Relaxed crystal structures

SrCu9Sn4 (I4/mcm), relaxed in r2SCAN:
{"group": "I4/mcm", "cell": {"a": 8.622, "c": 12.397}, "sites": [["Sr", "4a", 0, 0, 0.25], ["Cu", "4d", 0, 0.5, 0], ["Cu", "16k", 0.055, 0.2032, 0], ["Cu", "16l", 0.1077, 0.6077, 0.326], ["Sn", "16l", 0.1852, 0.6852, 0.1253]]}

SrRh2Cu3 (P6/mmm), relaxed in r2SCAN:
{"group": "P6/mmm", "cell": {"a": 5.17, "c": 4.195}, "sites": [["Sr", "1a", 0, 0, 0], ["Rh", "2c", "1/3", "2/3", 0], ["Cu", "3g", 0.5, 0, 0.5]]}

SrPt3Cu2 (Cmmm), relaxed in r2SCAN:
{"group": "Cmmm", "cell": {"a": 5.199, "b": 9.513, "c": 4.228}, "sites": [["Sr", "2a", 0, 0, 0], ["Pt", "4i", 0, 0.3224, 0], ["Pt", "2c", 0.5, 0, 0.5], ["Cu", "4f", 0.25, 0.25, 0.5]]}

SrRh3Cu2 (P6/mmm), relaxed in r2SCAN:
{"group": "P6/mmm", "cell": {"a": 5.311, "c": 4.093}, "sites": [["Sr", "1a", 0, 0, 0], ["Cu", "2c", "1/3", "2/3", 0], ["Rh", "3g", 0.5, 0, 0.5]]}

SrIr3Cu2 (P6/mmm), relaxed in r2SCAN:
{"group": "P6/mmm", "cell": {"a": 5.305, "c": 4.124}, "sites": [["Sr", "1a", 0, 0, 0], ["Cu", "2c", "1/3", "2/3", 0], ["Ir", "3g", 0.5, 0, 0.5]]}

Sr2Ir3Cu7 (P6/mmm), relaxed in r2SCAN:
{"group": "P6/mmm", "cell": {"a": 5.285, "c": 8.106}, "sites": [["Sr", "2e", 0, 0, 0.2322], ["Cu", "4h", "1/3", "2/3", 0.2597], ["Ir", "3f", 0.5, 0, 0], ["Cu", "3g", 0.5, 0, 0.5]]}

SrPaCu10 (R3m), relaxed in r2SCAN:
{"group": "R3m", "cell": {"a": 5.023, "c": 24.413}, "sites": [["Sr", "3a", 0, 0, 0], ["Pa", "3a", 0, 0, 0.1609], ["Cu", "3a", 0, 0, 0.8614], ["Cu", "3a", 0, 0, 0.5157], ["Cu", "3a", 0, 0, 0.3478], ["Cu", "3a", 0, 0, 0.6831], ["Cu", "9b", 0.5007, 0.4993, 0.0984], ["Cu", "9b", 0.5004, 0.4996, 0.9288]]}

SrLaCu4 (F-43m), relaxed in PBEsol:
{"group": "F-43m", "cell": {"a": 7.578}, "sites": [["Sr", "4a", 0, 0, 0], ["La", "4c", 0.25, 0.25, 0.25], ["Cu", "16e", 0.6264, 0.6264, 0.6264]]}

SrRhCu4 (Cmmm), relaxed in r2SCAN:
{"group": "Cmmm", "cell": {"a": 5.132, "b": 9.204, "c": 4.015}, "sites": [["Sr", "2a", 0, 0, 0], ["Cu", "4i", 0, 0.3311, 0], ["Rh", "2c", 0.5, 0, 0.5], ["Cu", "4f", 0.25, 0.25, 0.5]]}

SrRh2Cu3 (Cmmm), relaxed in r2SCAN:
{"group": "Cmmm", "cell": {"a": 5.272, "b": 9.072, "c": 4.072}, "sites": [["Sr", "2a", 0, 0, 0], ["Cu", "4i", 0, 0.3328, 0], ["Cu", "2c", 0.5, 0, 0.5], ["Rh", "4f", 0.25, 0.25, 0.5]]}

SrIr2Cu3 (Cmmm), relaxed in r2SCAN:
{"group": "Cmmm", "cell": {"a": 5.149, "b": 9.155, "c": 4.171}, "sites": [["Sr", "2a", 0, 0, 0], ["Cu", "4i", 0, 0.3264, 0], ["Cu", "2c", 0.5, 0, 0.5], ["Ir", "4f", 0.25, 0.25, 0.5]]}

SrRh2Cu3 (P6/mmm), relaxed in PBEsol:
{"group": "P6/mmm", "cell": {"a": 9.039, "c": 4.041}, "sites": [["Sr", "1a", 0, 0, 0], ["Sr", "2c", "1/3", "2/3", 0], ["Cu", "6j", 0.3347, 0, 0], ["Cu", "3g", 0.5, 0, 0.5], ["Rh", "6m", 0.1646, 0.3292, 0.5]]}

SrRh2Cu3 (P6/mmm), relaxed in r2SCAN:
{"group": "P6/mmm", "cell": {"a": 9.121, "c": 4.05}, "sites": [["Sr", "1a", 0, 0, 0], ["Sr", "2c", "1/3", "2/3", 0], ["Cu", "6j", 0.3347, 0, 0], ["Cu", "3g", 0.5, 0, 0.5], ["Rh", "6m", 0.1648, 0.3296, 0.5]]}

Sr3Rh7Cu8 (Cmmm), relaxed in r2SCAN:
{"group": "Cmmm", "cell": {"a": 9.177, "b": 15.785, "c": 4.059}, "sites": [["Sr", "2a", 0, 0, 0], ["Sr", "4i", 0, 0.3357, 0], ["Cu", "4g", 0.3328, 0, 0], ["Cu", "8p", 0.1654, 0.1679, 0], ["Cu", "4f", 0.25, 0.25, 0.5], ["Rh", "2c", 0.5, 0, 0.5], ["Rh", "4j", 0, 0.1673, 0.5], ["Rh", "8q", 0.2442, 0.0833, 0.5]]}
